Relaxed structures from a DFT study of an O vacancy near the interface of monoclinic HfO2(001) on amorphous SiO2

They can include metastable forms and reference structures, such as a clean host or a free molecule. Learned potentials proposed many of the starting structures, and made any amorphous part.

A reaction's end (H2Hf50O177Si39), relaxed in r2SCAN under constraints:
268
Lattice="11.4649 0 0 0.1224 11.5557 0 0 0 26.6217" pbc="T T T"
O 0.532 4.08 0.049
O 10.488 1.836 0.101
O 2.879 8.641 0.088
O 7.934 8.839 0.113
O 3.445 11.318 0.086
O 1.17 6.732 0.196
O 6.145 4.161 0.296
O 2.776 2.294 0.508
O 9.645 5.295 0.53
O 0.586 9.31 0.508
O 7.448 0.248 0.626
Hf 5.673 11.403 0.689
O 5.456 7.009 0.756
Hf 3.544 6.778 0.947
Hf 9.992 9.018 0.974
Hf 0.776 2.232 1.219
Hf 7.754 4.492 1.236
Hf 9.12 0.788 1.402
Hf 4.722 3.191 1.382
Hf 2.405 10.097 1.548
Hf 0.133 5.583 1.581
O 3.607 4.897 1.748
Hf 6.821 7.987 1.679
O 1.188 0.312 1.772
O 8.304 2.687 1.803
O 5.849 9.725 1.887
O 10.63 7.355 1.998
O 5.471 1.447 2.36
O 10.129 10.69 2.397
O 0.913 3.771 2.541
O 7.748 6.164 2.46
O 3.29 8.353 2.566
O 10.812 1.747 2.738
O 8.613 8.67 2.722
O 6.292 4.022 2.818
O 1.677 6.273 2.819
O 3.857 10.968 2.773
O 3.545 2.854 3.232
O 10.331 5.117 3.232
O 8.144 0.562 3.29
O 1.248 9.736 3.272
O 5.89 7.58 3.501
Hf 0.213 0.003 3.654
Hf 7.14 2.296 3.686
Hf 2.618 4.617 3.698
Hf 9.493 6.97 3.708
Hf 4.835 9.35 3.748
Hf 3.972 1.053 4.03
Hf 1.774 7.931 4.129
Hf 8.667 10.302 4.097
Hf 10.86 3.354 4.154
Hf 6.317 5.685 4.173
O 1.936 0.791 4.405
O 6.653 10.036 4.449
O 8.854 3.042 4.498
O 4.319 5.389 4.477
O 11.228 7.557 4.559
O 5.866 1.313 5.034
O 10.55 10.55 5.045
O 1.312 3.634 5.101
O 8.222 5.926 5.114
O 3.651 8.244 5.163
O 11.149 1.469 5.336
O 4.369 10.723 5.346
O 6.598 3.778 5.381
O 2.062 6.076 5.42
O 8.948 8.384 5.37
O 3.594 2.039 5.912
O 1.363 8.968 5.92
O 8.281 11.285 5.939
O 10.5 4.376 5.963
O 5.958 6.574 6.062
Hf 1.59 1.738 6.289
Hf 8.48 4.052 6.344
Hf 10.851 8.617 6.338
Hf 6.277 10.951 6.297
Hf 3.927 6.349 6.383
Hf 9.907 0.417 6.71
Hf 5.319 2.744 6.719
Hf 3.107 9.647 6.747
Hf 0.775 5.059 6.792
Hf 7.703 7.34 6.786
O 2.134 11.44 7.034
O 8.967 2.232 7.124
O 4.367 4.529 7.149
O 6.696 9.104 7.082
O 11.314 6.854 7.232
O 10.88 10.271 7.643
O 6.208 1.035 7.657
O 1.651 3.352 7.719
O 8.589 5.642 7.769
O 4.007 7.944 7.777
O 0.099 1.291 7.949
O 4.777 10.509 7.931
O 7.008 3.609 7.983
O 9.348 8.192 8.026
O 2.446 5.911 8.052
O 8.851 0.095 8.535
O 2.009 9.292 8.51
O 4.289 2.432 8.556
O 11.144 4.711 8.629
O 6.685 7.036 8.695
Hf 7.909 1.869 8.902
Hf 5.666 8.795 8.948
Hf 1.087 11.111 8.873
Hf 3.333 4.212 8.997
Hf 10.227 6.519 9.063
Hf 4.702 0.586 9.282
Hf 9.385 9.83 9.349
Hf 0.155 2.897 9.378
Hf 7.081 5.192 9.42
Hf 2.503 7.546 9.463
O 2.701 0.247 9.662
O 7.388 9.58 9.673
O 9.626 2.463 9.867
O 5.108 4.918 9.878
O 0.529 7.104 9.91
O 11.266 10.13 10.207
O 6.592 0.825 10.252
O 2.017 3.172 10.313
O 4.436 7.727 10.419
O 0.449 0.993 10.543
O 7.327 3.282 10.531
O 8.914 5.454 10.462
O 5.13 10.226 10.509
O 2.84 5.589 10.654
O 9.698 7.946 10.713
O 4.312 1.591 11.074
O 2.111 8.842 11.105
O 8.962 10.913 11.156
O 11.231 3.886 11.26
Hf 2.305 1.194 11.527
Hf 9.191 3.634 11.604
Hf 7.045 10.436 11.582
Hf 4.707 5.92 11.688
Hf 0.128 8.261 11.695
Hf 6.121 2.181 11.79
Hf 10.744 11.528 11.832
Hf 3.855 9.453 11.911
Hf 1.549 4.58 12.041
O 7.395 8.638 12.229
Hf 8.47 7.021 12.328
O 3.026 11.133 12.36
O 4.964 3.818 12.469
O 1.444 6.866 12.554
O 10.995 9.828 12.715
O 9.624 1.657 12.784
O 7.202 0.649 12.874
O 2.516 2.86 12.855
O 3.946 7.729 13.036
O 0.694 0.658 13.133
O 7.584 3.06 13.057
O 9.339 4.922 13.124
O 10.499 7.045 13.132
O 5.469 10.477 13.088
H 6.212 6.005 13.192
O 3.233 5.375 13.311
Si 3.977 3.06 13.544
O 4.763 1.56 13.611
Si 8.236 1.69 13.643
Si 2.669 6.874 13.605
O 0.471 4.76 13.671
H 5.563 5.985 13.653
Si 10.59 5.575 13.945
Si 5.03 0.013 14.244
O 8.151 7.006 14.329
O 1.581 9.825 14.268
Si 0.838 11.304 14.46
O 10.788 11.078 15.046
O 3.879 3.486 15.054
O 2.224 7.39 15.08
O 3.937 10.968 15.087
O 8.198 1.658 15.268
O 6.134 0.225 15.393
Si 1.558 8.799 15.539
O 10.418 5.419 15.55
O 8.911 9.216 15.564
O 1.551 0.424 15.696
Si 8.247 7.725 15.749
O 11.465 8.673 15.934
Si 10.325 9.842 16.002
Si 6.887 1.368 16.234
Si 2.903 11.101 16.306
O 5.996 2.724 16.427
O 6.771 7.84 16.384
Si 4.6 3.566 16.482
O 2.395 9.593 16.695
O 4.776 5.148 16.752
O 9.074 6.988 16.968
Si 10.277 5.917 17.08
O 3.528 2.962 17.518
O 10.248 10.405 17.499
O 3.433 0.306 17.562
O 0.189 6.617 17.569
O 4.584 7.701 17.639
O 7.207 0.772 17.702
Si 6.097 8.304 17.763
Si 4.217 6.138 17.913
O 6.335 9.891 17.854
O 2.64 5.983 18.121
O 10.022 4.76 18.232
Si 3.085 1.674 18.371
O 1.509 1.675 18.694
Si 7.035 11.07 18.713
Si 1.234 6.402 18.775
Si 10.071 10.607 19.078
O 5.003 5.645 19.236
O 6.672 7.683 19.163
O 8.471 10.68 19.378
O 10.729 0.396 19.502
O 1.399 7.757 19.623
O 3.988 1.724 19.693
Si 10.727 4.424 19.69
O 0.666 5.233 19.736
Si 0.393 1.489 19.86
O 10.776 9.386 19.885
O 5.943 11.364 19.867
O 11.046 2.872 19.957
Si 6.16 6.425 20.043
O 7.403 5.453 20.325
Si 0.758 8.948 20.482
O 1.826 10.178 20.454
Si 4.834 0.785 20.689
O 9.814 4.874 20.952
O 1.198 1.049 21.222
O 5.869 1.714 21.498
O 5.472 6.819 21.469
O 3.691 0.014 21.579
Si 8.342 5.02 21.568
Si 2.204 11.276 21.601
O 5.228 4.19 21.972
O 0.57 8.503 22.034
O 7.761 3.6 22.161
Si 6.258 3.001 22.37
Si 5.036 5.695 22.553
O 8.3 6.197 22.706
O 1.713 10.633 23.031
O 3.543 5.824 23.094
Si 0.751 9.344 23.404
O 5.999 5.82 23.849
O 6.057 2.471 23.897
O 10.772 9.807 23.944
Si 7.386 6.599 24.002
O 10.12 0.696 24.326
O 7.099 8.161 24.265
O 11.236 2.979 24.411
O 1.702 4.683 24.354
O 8.273 10.404 24.496
O 3.526 1.426 24.583
Si 3.216 5.175 24.553
O 1.339 8.41 24.587
O 10.699 5.494 24.755
Si 9.802 10.759 24.799
Si 4.805 2.427 24.897
O 4.135 3.886 24.926
Si 0.328 4.355 25.061
Si 11.086 1.606 25.202
O 8.133 6.018 25.325
Si 7.264 9.411 25.299
O 1.121 1.06 25.665
O 3.45 6.222 25.702
O 5.934 10.199 25.719
Si 9.681 6.21 25.78
Si 2.755 1.088 25.973
O 10.133 7.722 25.999
Si 1.379 8.217 26.186
O 5.214 1.826 26.368
O 9.971 10.762 26.417

A reaction's end (H2Hf50O177Si39), relaxed in r2SCAN under constraints:
268
Lattice="11.4649 0 0 0.1224 11.5557 0 0 0 26.6217" pbc="T T T"
O 10.488 1.834 0.105
O 0.532 4.078 0.052
O 2.877 8.639 0.092
O 7.933 8.836 0.116
O 3.444 11.316 0.089
O 1.168 6.729 0.2
O 6.145 4.159 0.301
O 2.774 2.291 0.512
O 9.643 5.293 0.534
O 0.584 9.307 0.512
O 7.447 0.246 0.631
Hf 5.672 11.402 0.694
O 5.454 7.005 0.762
Hf 3.542 6.776 0.952
Hf 9.991 9.015 0.979
Hf 0.775 2.23 1.225
Hf 7.753 4.489 1.241
Hf 9.119 0.786 1.407
Hf 4.721 3.189 1.387
Hf 0.13 5.581 1.585
Hf 2.403 10.095 1.552
O 3.603 4.893 1.749
Hf 6.819 7.984 1.684
O 1.186 0.31 1.775
O 8.303 2.686 1.808
O 5.847 9.722 1.889
O 10.627 7.352 2.002
O 5.47 1.444 2.364
O 10.127 10.687 2.401
O 0.91 3.77 2.545
O 7.746 6.161 2.465
O 3.288 8.351 2.569
O 10.81 1.745 2.743
O 8.611 8.668 2.726
O 6.29 4.019 2.822
O 1.676 6.271 2.82
O 3.856 10.966 2.776
O 3.543 2.852 3.236
O 10.327 5.115 3.236
O 8.144 0.56 3.295
O 1.246 9.734 3.276
O 5.89 7.579 3.506
Hf 0.21 0.001 3.658
Hf 7.139 2.294 3.692
Hf 2.615 4.615 3.701
Hf 9.491 6.968 3.713
Hf 4.833 9.348 3.751
Hf 3.971 1.051 4.034
Hf 1.772 7.929 4.132
Hf 8.665 10.299 4.102
Hf 10.854 3.351 4.16
Hf 6.314 5.682 4.178
O 1.933 0.787 4.408
O 8.85 3.039 4.508
O 4.316 5.392 4.474
O 6.651 10.037 4.452
O 11.225 7.554 4.563
O 5.865 1.311 5.04
O 10.547 10.547 5.049
O 1.308 3.632 5.104
O 8.219 5.924 5.121
O 3.647 8.242 5.164
O 11.146 1.465 5.341
O 4.367 10.72 5.349
O 6.594 3.778 5.386
O 2.058 6.074 5.42
O 8.945 8.381 5.374
O 3.592 2.035 5.913
O 1.36 8.966 5.923
O 8.279 11.282 5.945
O 10.495 4.374 5.969
O 5.954 6.57 6.065
Hf 1.589 1.734 6.29
Hf 10.848 8.616 6.341
Hf 6.274 10.949 6.301
Hf 8.472 4.052 6.358
Hf 3.923 6.347 6.383
Hf 9.904 0.415 6.716
Hf 5.32 2.743 6.724
Hf 3.104 9.646 6.748
Hf 0.769 5.058 6.793
Hf 7.701 7.333 6.791
O 2.131 11.438 7.039
O 8.966 2.23 7.132
O 4.352 4.52 7.14
O 6.693 9.1 7.083
O 11.312 6.853 7.237
O 10.878 10.268 7.648
O 6.206 1.03 7.664
O 1.645 3.348 7.719
O 8.591 5.643 7.779
O 4 7.943 7.776
O 4.773 10.507 7.933
O 0.097 1.288 7.953
O 7.001 3.605 7.992
O 9.345 8.191 8.031
O 2.439 5.91 8.051
O 8.85 0.093 8.546
O 2.003 9.291 8.513
O 4.277 2.423 8.552
O 11.145 4.708 8.633
O 6.679 7.033 8.693
Hf 7.902 1.871 8.905
Hf 5.664 8.792 8.944
Hf 1.082 11.11 8.878
Hf 3.317 4.2 8.986
Hf 10.219 6.513 9.066
Hf 4.699 0.583 9.285
Hf 0.149 2.893 9.382
Hf 9.382 9.825 9.353
Hf 7.073 5.207 9.463
Hf 2.491 7.547 9.458
O 2.699 0.242 9.669
O 7.382 9.581 9.673
O 9.624 2.456 9.872
O 5.088 4.9 9.862
O 0.522 7.099 9.919
O 11.262 10.123 10.211
O 6.59 0.813 10.259
O 2.012 3.167 10.315
O 4.428 7.718 10.409
O 0.447 0.986 10.547
O 7.327 3.272 10.539
O 8.933 5.438 10.466
O 5.123 10.217 10.511
O 2.838 5.585 10.649
O 9.68 7.939 10.723
O 4.312 1.597 11.074
O 2.11 8.832 11.114
O 8.96 10.886 11.175
O 11.232 3.876 11.268
Hf 2.305 1.195 11.529
Hf 9.193 3.624 11.607
Hf 4.705 5.928 11.634
Hf 7.039 10.422 11.584
Hf 0.12 8.244 11.706
Hf 6.124 2.168 11.795
Hf 10.746 11.516 11.837
Hf 3.851 9.453 11.913
Hf 1.549 4.579 12.046
O 7.333 8.598 12.215
Hf 8.434 6.996 12.316
O 3.032 11.135 12.364
O 4.991 3.828 12.476
O 1.458 6.861 12.569
O 11.007 9.819 12.723
O 9.626 1.645 12.786
O 7.206 0.637 12.879
O 2.528 2.867 12.853
O 3.982 7.714 13.029
O 0.699 0.656 13.133
O 7.584 3.049 13.065
O 9.324 4.911 13.133
O 10.492 7.027 13.117
O 5.468 10.478 13.091
O 3.263 5.37 13.299
Si 3.987 3.076 13.542
H 6.099 5.59 13.478
O 4.768 1.566 13.611
Si 8.24 1.679 13.647
H 6.006 6.328 13.612
Si 2.699 6.866 13.604
O 0.466 4.754 13.671
Si 10.581 5.568 13.942
Si 5.033 0.019 14.245
O 8.157 7.015 14.33
O 1.599 9.825 14.267
Si 0.85 11.301 14.46
O 10.802 11.072 15.05
O 3.889 3.491 15.056
O 2.26 7.393 15.078
O 3.944 10.971 15.091
O 8.207 1.65 15.273
O 6.136 0.228 15.395
O 10.415 5.416 15.549
Si 1.576 8.794 15.534
O 8.923 9.217 15.568
O 1.559 0.425 15.697
Si 8.257 7.729 15.752
O 11.48 8.661 15.92
Si 10.343 9.833 16.002
Si 6.894 1.368 16.236
Si 2.91 11.101 16.31
O 6.006 2.727 16.428
O 6.779 7.843 16.386
Si 4.609 3.566 16.485
O 2.402 9.592 16.696
O 4.786 5.147 16.759
O 9.08 6.987 16.97
Si 10.28 5.913 17.079
O 3.537 2.959 17.519
O 10.273 10.385 17.502
O 3.436 0.303 17.568
O 0.194 6.61 17.567
O 4.589 7.699 17.637
O 7.211 0.772 17.705
Si 6.101 8.304 17.764
Si 4.221 6.138 17.916
O 6.336 9.891 17.857
O 2.643 5.982 18.12
O 10.023 4.756 18.232
Si 3.092 1.673 18.375
O 1.516 1.679 18.697
Si 7.041 11.069 18.715
Si 1.237 6.398 18.775
Si 10.081 10.601 19.078
O 5.002 5.647 19.242
O 6.675 7.681 19.165
O 8.48 10.675 19.37
O 10.737 0.393 19.497
O 1.398 7.752 19.624
O 3.996 1.723 19.695
Si 10.728 4.42 19.69
O 0.668 5.227 19.734
Si 0.398 1.487 19.86
O 10.778 9.383 19.896
O 5.953 11.364 19.873
O 11.047 2.868 19.959
Si 6.162 6.425 20.047
O 7.405 5.452 20.327
Si 0.761 8.942 20.487
O 1.83 10.171 20.457
Si 4.84 0.782 20.692
O 9.816 4.871 20.953
O 1.201 1.044 21.222
O 5.871 1.71 21.507
O 5.476 6.819 21.474
O 3.694 0.01 21.578
Si 8.344 5.018 21.57
Si 2.207 11.272 21.603
O 5.23 4.188 21.974
O 0.576 8.497 22.04
O 7.762 3.599 22.163
Si 6.26 3 22.375
Si 5.037 5.694 22.556
O 8.302 6.196 22.708
O 1.716 10.63 23.033
O 3.544 5.823 23.098
Si 0.753 9.342 23.408
O 6.058 2.474 23.903
O 6 5.817 23.852
O 10.774 9.807 23.946
Si 7.387 6.598 24.005
O 10.119 0.694 24.33
O 7.099 8.159 24.267
O 11.237 2.977 24.415
O 1.702 4.684 24.358
O 8.275 10.4 24.499
O 3.526 1.425 24.587
Si 3.215 5.174 24.556
O 1.339 8.408 24.592
O 10.698 5.491 24.758
Si 9.803 10.756 24.802
Si 4.804 2.426 24.902
O 4.133 3.885 24.931
Si 0.328 4.353 25.065
Si 11.086 1.603 25.206
O 8.133 6.016 25.327
Si 7.265 9.409 25.303
O 1.12 1.056 25.667
O 3.45 6.223 25.706
O 5.934 10.198 25.722
Si 9.68 6.208 25.784
Si 2.754 1.085 25.976
O 10.132 7.72 26.003
Si 1.378 8.214 26.191
O 5.213 1.825 26.372
O 9.971 10.759 26.421

A reaction's end (H2Hf50O177Si39), relaxed in HSE06:
268
Lattice="11.4649 0 0 0.1224 11.5557 0 0 0 26.6217" pbc="T T T"
O 10.496 1.831 0.111
O 0.528 4.081 0.056
O 2.878 8.644 0.093
O 7.939 8.836 0.108
O 3.452 11.325 0.096
O 1.18 6.737 0.211
O 6.155 4.152 0.312
O 2.781 2.299 0.517
O 9.633 5.297 0.526
O 0.589 9.308 0.513
O 7.456 0.256 0.627
Hf 5.688 11.407 0.681
O 5.454 7.017 0.762
Hf 3.545 6.783 0.947
Hf 9.997 9.016 0.974
Hf 0.783 2.232 1.225
Hf 7.755 4.489 1.253
Hf 9.123 0.792 1.413
Hf 4.724 3.194 1.394
Hf 0.128 5.588 1.587
Hf 2.405 10.099 1.556
Hf 6.819 7.994 1.68
O 1.194 0.316 1.782
O 8.308 2.687 1.818
O 3.614 4.904 1.762
O 5.848 9.731 1.888
O 10.627 7.354 2.006
O 5.469 1.451 2.365
O 10.125 10.692 2.401
O 0.907 3.776 2.546
O 7.742 6.168 2.466
O 3.283 8.356 2.57
O 10.821 1.746 2.741
O 8.615 8.67 2.72
O 6.3 4.021 2.828
O 1.672 6.27 2.826
O 3.853 10.963 2.788
O 3.543 2.855 3.231
O 10.325 5.117 3.229
O 8.146 0.561 3.292
O 1.247 9.738 3.273
O 5.888 7.583 3.496
Hf 0.214 0.001 3.656
Hf 7.141 2.292 3.691
Hf 2.618 4.618 3.698
Hf 9.491 6.969 3.71
Hf 4.833 9.349 3.749
Hf 3.967 1.053 4.035
Hf 1.768 7.931 4.133
Hf 8.664 10.301 4.103
Hf 10.857 3.354 4.159
Hf 6.313 5.688 4.179
O 1.933 0.793 4.413
O 8.854 3.042 4.507
O 4.318 5.391 4.484
O 6.652 10.036 4.455
O 11.224 7.559 4.565
O 5.859 1.317 5.038
O 10.544 10.556 5.048
O 1.305 3.639 5.105
O 8.215 5.932 5.119
O 3.643 8.25 5.164
O 11.152 1.469 5.338
O 4.375 10.721 5.349
O 6.602 3.778 5.384
O 2.064 6.076 5.419
O 8.952 8.384 5.371
O 3.592 2.043 5.908
O 1.361 8.97 5.919
O 8.28 11.289 5.936
O 10.498 4.382 5.958
O 5.956 6.581 6.059
Hf 1.591 1.742 6.288
Hf 8.481 4.056 6.344
Hf 10.852 8.622 6.338
Hf 6.278 10.956 6.297
Hf 3.927 6.354 6.38
Hf 9.904 0.423 6.713
Hf 5.316 2.751 6.721
Hf 3.105 9.653 6.749
Hf 0.771 5.066 6.794
Hf 7.7 7.347 6.791
O 2.131 11.443 7.037
O 8.966 2.235 7.129
O 4.363 4.532 7.148
O 6.698 9.11 7.089
O 11.31 6.858 7.236
O 10.874 10.276 7.645
O 6.202 1.041 7.659
O 1.642 3.358 7.72
O 8.579 5.647 7.771
O 4 7.951 7.776
O 0.101 1.292 7.949
O 4.78 10.511 7.931
O 7.01 3.611 7.981
O 2.447 5.913 8.044
O 9.35 8.194 8.029
O 8.847 0.097 8.532
O 4.285 2.435 8.548
O 2.008 9.299 8.508
O 11.14 4.714 8.623
O 6.682 7.04 8.69
Hf 7.905 1.87 8.9
Hf 5.666 8.799 8.945
Hf 1.086 11.114 8.871
Hf 3.328 4.212 8.989
Hf 10.225 6.519 9.062
Hf 4.698 0.589 9.283
Hf 0.15 2.9 9.38
Hf 7.075 5.193 9.418
Hf 9.381 9.834 9.353
Hf 2.497 7.548 9.458
O 2.698 0.258 9.66
O 7.386 9.582 9.681
O 9.622 2.466 9.867
O 5.104 4.922 9.864
O 0.526 7.108 9.911
O 11.259 10.142 10.205
O 6.585 0.836 10.253
O 2.009 3.182 10.313
O 4.428 7.74 10.41
O 0.453 0.998 10.546
O 7.329 3.287 10.524
O 8.9 5.459 10.46
O 5.134 10.228 10.509
O 2.835 5.593 10.643
O 9.706 7.943 10.718
O 4.31 1.602 11.064
O 2.109 8.836 11.1
O 11.227 3.894 11.249
O 8.963 10.915 11.155
Hf 2.311 1.202 11.523
Hf 9.192 3.638 11.595
Hf 7.047 10.438 11.583
Hf 4.703 5.929 11.668
Hf 0.133 8.261 11.695
Hf 6.116 2.191 11.788
Hf 10.748 11.529 11.832
Hf 3.851 9.457 11.905
Hf 1.547 4.588 12.035
O 7.405 8.646 12.239
Hf 8.479 7.029 12.342
O 3.017 11.133 12.344
O 4.968 3.828 12.463
O 1.444 6.86 12.555
O 11.007 9.832 12.71
O 9.619 1.655 12.783
O 7.196 0.659 12.871
O 2.52 2.869 12.851
O 7.593 3.064 13.042
H 6.277 6.002 12.996
O 3.942 7.727 13.022
O 0.685 0.65 13.143
O 9.33 4.94 13.109
O 10.498 7.05 13.144
O 5.462 10.49 13.085
O 3.233 5.37 13.302
Si 3.977 3.085 13.538
H 5.635 6.019 13.506
O 4.768 1.581 13.593
Si 8.233 1.695 13.637
Si 2.675 6.869 13.598
O 0.459 4.758 13.657
Si 10.583 5.572 13.94
Si 5.029 0.037 14.23
O 8.145 7.003 14.339
O 1.583 9.821 14.27
Si 0.822 11.287 14.463
O 3.892 3.49 15.053
O 2.239 7.391 15.069
O 3.923 11.027 15.071
O 10.779 11.047 15.054
O 8.189 1.67 15.26
O 6.129 0.242 15.382
O 10.412 5.391 15.542
Si 1.583 8.797 15.539
O 8.938 9.173 15.602
O 1.52 0.406 15.707
Si 8.25 7.696 15.768
O 11.501 8.67 15.965
Si 10.344 9.818 16.027
Si 6.885 1.376 16.23
Si 2.897 11.111 16.296
O 5.996 2.729 16.438
O 6.78 7.837 16.405
Si 4.599 3.567 16.486
O 2.438 9.589 16.677
O 4.765 5.144 16.767
O 9.059 6.926 16.974
Si 10.271 5.868 17.076
O 3.525 2.955 17.512
O 10.266 10.387 17.518
O 3.41 0.309 17.561
O 0.177 6.573 17.564
O 4.587 7.695 17.645
O 7.205 0.766 17.69
Si 6.097 8.3 17.776
Si 4.208 6.139 17.922
O 6.334 9.885 17.871
O 2.632 5.993 18.134
O 10.027 4.708 18.224
Si 3.076 1.675 18.37
O 1.504 1.688 18.703
Si 7.037 11.073 18.711
Si 1.216 6.384 18.777
Si 10.071 10.608 19.09
O 4.99 5.646 19.244
O 6.665 7.678 19.175
O 8.472 10.691 19.375
O 10.73 0.397 19.502
O 1.35 7.741 19.623
O 3.981 1.717 19.689
Si 10.722 4.401 19.69
O 0.656 5.213 19.736
Si 0.395 1.481 19.869
O 10.76 9.396 19.919
O 5.952 11.379 19.865
O 11.047 2.858 19.989
Si 6.147 6.422 20.047
O 7.384 5.442 20.323
Si 0.741 8.934 20.495
O 1.824 10.147 20.459
Si 4.83 0.783 20.684
O 9.797 4.864 20.936
O 1.202 1.021 21.219
O 5.848 1.717 21.504
O 5.461 6.818 21.47
Si 8.33 5.011 21.557
Si 2.208 11.251 21.596
O 3.814 11.55 21.563
O 5.228 4.194 21.987
O 0.565 8.488 22.047
O 7.752 3.594 22.156
Si 6.252 2.999 22.373
Si 5.033 5.699 22.559
O 8.294 6.195 22.686
O 1.724 10.613 23.027
O 3.542 5.823 23.102
Si 0.755 9.336 23.408
O 6 5.842 23.846
O 6.055 2.467 23.899
O 10.783 9.813 23.947
Si 7.394 6.61 23.985
O 10.136 0.696 24.337
O 7.116 8.171 24.252
O 11.238 2.978 24.423
O 1.708 4.672 24.364
O 8.286 10.406 24.494
O 3.528 1.429 24.592
Si 3.218 5.171 24.557
O 1.338 8.41 24.597
O 10.71 5.493 24.762
Si 9.812 10.76 24.801
Si 4.806 2.428 24.9
O 4.141 3.886 24.926
Si 0.332 4.353 25.069
Si 11.095 1.607 25.214
O 8.147 6.028 25.299
Si 7.277 9.413 25.295
O 1.131 1.074 25.683
O 3.447 6.213 25.709
O 5.95 10.201 25.716
Si 9.684 6.209 25.776
Si 2.767 1.095 25.986
O 10.143 7.714 26.012
Si 1.38 8.216 26.194
O 5.208 1.828 26.371
O 9.974 10.757 26.418
